Relaxed structures: β-In0.5Ga1.5O3/β-Al0.75In0.5Ga0.75O3 on β-In0.25Ga1.75O3(010)

Each layer is strained to the substrate's lattice, and an alloy is one ordered cell. In a superlattice, the layers' middles were held while the interfaces relaxed.

A superlattice of the two layers (Al11Ga31In14O84), relaxed in r2SCAN:
140
Lattice="5.861 0 0 -2.866 12.1013 0 0 0 21.8945" pbc="T T T"
Al 4.381 1.024 0.034
O 2.787 1.89 0.038
Ga -1.39 11.062 0.004
O 0.138 1.8 0.053
O 0.265 10.19 0.051
O 2.809 10.264 0.053
O 1.492 3.729 1.536
O 4.352 3.968 1.532
Ga 0.039 4.875 1.524
Ga 2.967 7.222 1.527
O -1.348 8.142 1.535
O 1.504 8.351 1.539
O -1.363 12.062 1.544
O 4.367 0.098 1.559
Al 1.328 1.782 1.568
Al 1.641 10.341 1.565
Al 4.387 1.017 3.094
O 0.157 1.781 3.096
O 2.773 1.88 3.086
In 2.981 4.051 3.084
O 0.127 5.873 3.082
O 2.893 6.216 3.084
In 0.029 8.028 3.086
O 0.277 10.206 3.094
O 2.781 10.297 3.097
Ga -1.399 11.064 3.087
O 4.366 0.109 4.635
Al 1.304 1.769 4.635
O 1.479 3.715 4.635
O 4.354 3.954 4.635
Ga 0.034 4.873 4.635
Ga 2.971 7.226 4.635
O -1.352 8.164 4.635
O 1.515 8.369 4.635
Al 1.653 10.359 4.635
O -1.366 12.055 4.635
Al 4.382 1.015 6.18
O 0.153 1.776 6.18
O 2.771 1.875 6.18
In 2.977 4.038 6.18
O 0.126 5.883 6.18
O 2.892 6.21 6.18
In 0.033 8.04 6.18
O 0.277 10.212 6.18
O 2.78 10.303 6.18
Ga -1.399 11.066 6.18
O 4.359 0.094 7.711
Al 1.32 1.775 7.704
O 1.487 3.727 7.726
O 4.351 3.973 7.727
Ga 0.039 4.878 7.733
Ga 2.97 7.225 7.73
O -1.352 8.161 7.727
O 1.508 8.361 7.728
Al 1.65 10.344 7.718
O -1.369 12.053 7.731
Al 4.372 1.012 9.237
O 0.123 1.802 9.208
O 2.783 1.894 9.222
In 2.99 4.061 9.283
O 0.112 5.883 9.285
O 2.889 6.226 9.289
In 0.022 8.03 9.283
O 0.272 10.197 9.265
O 2.777 10.278 9.262
Ga -1.406 11.048 9.269
O 4.366 0.081 10.761
Ga 1.283 1.798 10.797
O 1.507 3.803 10.832
O 4.353 3.964 10.85
Ga 2.962 7.23 10.847
O -1.35 8.145 10.841
O 1.496 8.356 10.837
Al 1.639 10.328 10.803
O -1.369 12.022 10.831
Ga 0.023 4.904 10.853
O 0.261 10.194 12.333
O 2.795 10.268 12.334
Ga 4.362 1.012 12.368
O 0.14 1.862 12.393
O 2.736 1.924 12.408
In 2.99 4.077 12.413
O 0.102 5.887 12.418
O 2.893 6.234 12.411
In 0.011 8.035 12.408
Ga -1.398 11.052 12.392
O 4.362 0.085 13.976
Ga 1.316 1.802 13.97
O 1.52 3.821 13.984
O 4.347 3.979 13.986
Ga 0.028 4.899 13.986
Ga 2.973 7.207 13.986
O -1.355 8.153 13.979
O 1.477 8.293 13.982
Ga 1.689 10.299 13.966
O -1.385 12.001 13.977
Ga 4.378 1.039 15.563
O 0.157 1.88 15.563
O 2.744 1.935 15.563
In 3 4.091 15.563
O 0.096 5.867 15.563
O 2.899 6.234 15.563
In -0.005 8.01 15.563
O 0.251 10.167 15.563
O 2.838 10.221 15.563
Ga -1.383 11.062 15.563
O 4.37 0.085 17.146
Ga 1.321 1.815 17.146
O 1.527 3.826 17.146
O 4.348 3.974 17.146
Ga 0.028 4.9 17.146
Ga 2.967 7.202 17.146
O -1.353 8.127 17.146
O 1.468 8.275 17.146
Ga 1.674 10.287 17.146
O -1.375 12.016 17.146
Ga 4.372 1.024 18.75
O 0.155 1.862 18.739
O 2.741 1.922 18.726
In 2.995 4.071 18.725
O 0.104 5.877 18.721
O 2.902 6.224 18.722
In 0 8.025 18.727
O 0.255 10.181 18.74
O 2.83 10.243 18.741
Ga -1.382 11.067 18.726
Ga 1.288 1.791 20.346
O 1.512 3.795 20.312
O 4.354 3.962 20.295
Ga 0.028 4.897 20.291
Ga 2.972 7.202 20.296
O -1.354 8.146 20.305
O 1.483 8.296 20.303
Ga 1.685 10.322 20.337
O -1.371 12.004 20.312
O 4.372 0.129 20.38
In 2.993 4.054 21.866
O 0.114 5.875 21.862
O 2.897 6.216 21.864
In 0.018 8.026 21.87
